Relaxed surfaces of ZnNTi3 (Pm-3m)

Miller indices refer to the conventional cell with roughly a = 4.1 Å. A slab's termination, or an adsorbate's site, needn't be the most stable one. Unless it was free, the lattice is the bulk crystal's, which may come from another functional.

A (100) slab (3 N, 9 Ti and 3 Zn atoms), relaxed in r2SCAN with the first 7 atoms held:
15
Lattice="4.086 0 0 0 4.086 0 0 0 24.9149" pbc="T T F"
Ti 2.043 2.043 6.158
Zn 0 0 6.3
Ti 2.043 0 8.102
Ti 0 2.043 8.102
N 2.043 2.043 8.176
Zn 0 0 10.186
Ti 2.043 2.043 10.186
Ti 2.043 0 12.222
Ti 0 2.043 12.222
N 2.043 2.043 12.234
Zn 0 0 14.28
Ti 2.043 2.043 14.28
Ti 2.043 0 16.197
Ti 0 2.043 16.197
N 2.043 2.043 16.468

A (100) slab with H added as an adsorbate (1 H, 12 N, 36 Ti and 12 Zn atoms), relaxed in r2SCAN with the first 28 atoms held:
61
Lattice="8.1719 0 0 0 8.1719 0 0 0 24.9149" pbc="T T F"
Ti 2.043 2.043 6.158
Ti 6.129 2.043 6.158
Ti 2.043 6.129 6.158
Ti 6.129 6.129 6.158
Zn 0 0 6.3
Zn 4.086 0 6.3
Zn 0 4.086 6.3
Zn 4.086 4.086 6.3
Ti 2.043 0 8.102
Ti 6.129 0 8.102
Ti 0 2.043 8.102
Ti 4.086 2.043 8.102
Ti 2.043 4.086 8.102
Ti 6.129 4.086 8.102
Ti 0 6.129 8.102
Ti 4.086 6.129 8.102
N 2.043 2.043 8.176
N 6.129 2.043 8.176
N 2.043 6.129 8.176
N 6.129 6.129 8.176
Zn 0 0 10.186
Zn 4.086 0 10.186
Ti 2.043 2.043 10.186
Ti 6.129 2.043 10.186
Zn 0 4.086 10.186
Zn 4.086 4.086 10.186
Ti 2.043 6.129 10.186
Ti 6.129 6.129 10.186
Ti 2.048 0 12.218
Ti 6.124 0 12.218
Ti 0 2.048 12.218
N 2.044 2.044 12.237
Ti 4.086 2.044 12.23
N 6.128 2.044 12.237
Ti 2.044 4.086 12.23
Ti 6.128 4.086 12.23
Ti 0 6.124 12.218
N 2.044 6.128 12.237
Ti 4.086 6.128 12.23
N 6.128 6.128 12.237
Zn 0 0 14.215
Zn 4.086 0 14.28
Ti 2.035 2.035 14.287
Ti 6.137 2.035 14.287
Zn 0 4.086 14.28
Zn 4.086 4.086 14.289
Ti 2.035 6.137 14.287
Ti 6.137 6.137 14.287
Ti 2.047 0 16.191
Ti 6.125 0 16.191
Ti 0 2.047 16.191
Ti 4.086 2.035 16.189
Ti 2.035 4.086 16.189
Ti 6.137 4.086 16.189
Ti 0 6.125 16.191
Ti 4.086 6.137 16.189
N 2.052 2.052 16.481
N 6.12 2.052 16.481
N 2.052 6.12 16.481
N 6.12 6.12 16.481
H 0 0 16.861

A (100) slab with H added as an adsorbate (1 H, 12 N, 36 Ti and 12 Zn atoms), relaxed in r2SCAN with the first 32 atoms held:
61
Lattice="8.1719 0 0 0 8.1719 0 0 0 24.9149" pbc="T T F"
N 2.043 2.043 5.945
N 6.129 2.043 5.945
N 2.043 6.129 5.945
N 6.129 6.129 5.945
Ti 2.043 0 6.217
Ti 6.129 0 6.217
Ti 0 2.043 6.217
Ti 4.086 2.043 6.217
Ti 2.043 4.086 6.217
Ti 6.129 4.086 6.217
Ti 0 6.129 6.217
Ti 4.086 6.129 6.217
Zn 0 0 8.133
Zn 4.086 0 8.133
Ti 2.043 2.043 8.136
Ti 6.129 2.043 8.136
Zn 0 4.086 8.133
Zn 4.086 4.086 8.133
Ti 2.043 6.129 8.136
Ti 6.129 6.129 8.136
Ti 2.043 0 10.186
Ti 6.129 0 10.186
Ti 0 2.043 10.186
N 2.043 2.043 10.186
Ti 4.086 2.043 10.186
N 6.129 2.043 10.186
Ti 2.043 4.086 10.186
Ti 6.129 4.086 10.186
Ti 0 6.129 10.186
N 2.043 6.129 10.186
Ti 4.086 6.129 10.186
N 6.129 6.129 10.186
Zn 4.092 0 12.199
Zn 8.166 0 12.199
Ti 2.043 2.126 12.238
Ti 6.129 2.107 12.229
Zn 4.087 4.086 12.222
Zn 8.171 4.086 12.222
Ti 2.043 6.046 12.238
Ti 6.129 6.065 12.229
Ti 2.043 0 14.125
Ti 6.129 0 14.202
N 6.129 2.042 14.238
N 6.129 6.13 14.238
Ti 0.002 2.066 14.296
N 2.043 2.05 14.293
Ti 4.084 2.066 14.296
Ti 0.002 6.106 14.296
N 2.043 6.122 14.293
Ti 4.084 6.106 14.296
Ti 2.043 4.086 14.431
Ti 6.129 4.086 14.397
Zn 4.176 0 16.061
Zn 8.082 0 16.061
Ti 6.129 1.949 16.243
Zn 0.009 4.086 16.154
Zn 4.077 4.086 16.154
Ti 6.129 6.223 16.243
Ti 2.043 1.639 16.302
Ti 2.043 6.533 16.302
H 2.043 0 17.324

A (100) slab (12 N, 36 Ti and 12 Zn atoms), relaxed in r2SCAN with the first 28 atoms held:
60
Lattice="8.1719 0 0 0 8.1719 0 0 0 24.9149" pbc="T T F"
Ti 2.043 2.043 6.158
Ti 6.129 2.043 6.158
Ti 2.043 6.129 6.158
Ti 6.129 6.129 6.158
Zn 0 0 6.3
Zn 4.086 0 6.3
Zn 0 4.086 6.3
Zn 4.086 4.086 6.3
Ti 2.043 0 8.102
Ti 6.129 0 8.102
Ti 0 2.043 8.102
Ti 4.086 2.043 8.102
Ti 2.043 4.086 8.102
Ti 6.129 4.086 8.102
Ti 0 6.129 8.102
Ti 4.086 6.129 8.102
N 2.043 2.043 8.176
N 6.129 2.043 8.176
N 2.043 6.129 8.176
N 6.129 6.129 8.176
Zn 0 0 10.186
Zn 4.086 0 10.186
Ti 2.043 2.043 10.186
Ti 6.129 2.043 10.186
Zn 0 4.086 10.186
Zn 4.086 4.086 10.186
Ti 2.043 6.129 10.186
Ti 6.129 6.129 10.186
Ti 2.042 0 12.225
Ti 6.13 0 12.225
Ti 0 2.042 12.225
N 2.043 2.043 12.236
Ti 4.086 2.042 12.229
N 6.129 2.043 12.236
Ti 2.042 4.086 12.229
Ti 6.13 4.086 12.229
Ti 0 6.13 12.225
N 2.043 6.129 12.236
Ti 4.086 6.13 12.229
N 6.129 6.129 12.236
Zn 0 0 14.289
Zn 4.086 0 14.288
Ti 2.039 2.039 14.286
Ti 6.133 2.039 14.286
Zn 0 4.086 14.288
Zn 4.086 4.086 14.287
Ti 2.039 6.133 14.286
Ti 6.133 6.133 14.286
Ti 2.042 0 16.208
Ti 6.13 0 16.208
Ti 0 2.042 16.208
Ti 4.086 2.042 16.203
Ti 2.042 4.086 16.203
Ti 6.13 4.086 16.203
Ti 0 6.13 16.208
Ti 4.086 6.13 16.203
N 2.043 2.043 16.477
N 6.129 2.043 16.477
N 2.043 6.129 16.477
N 6.129 6.129 16.477
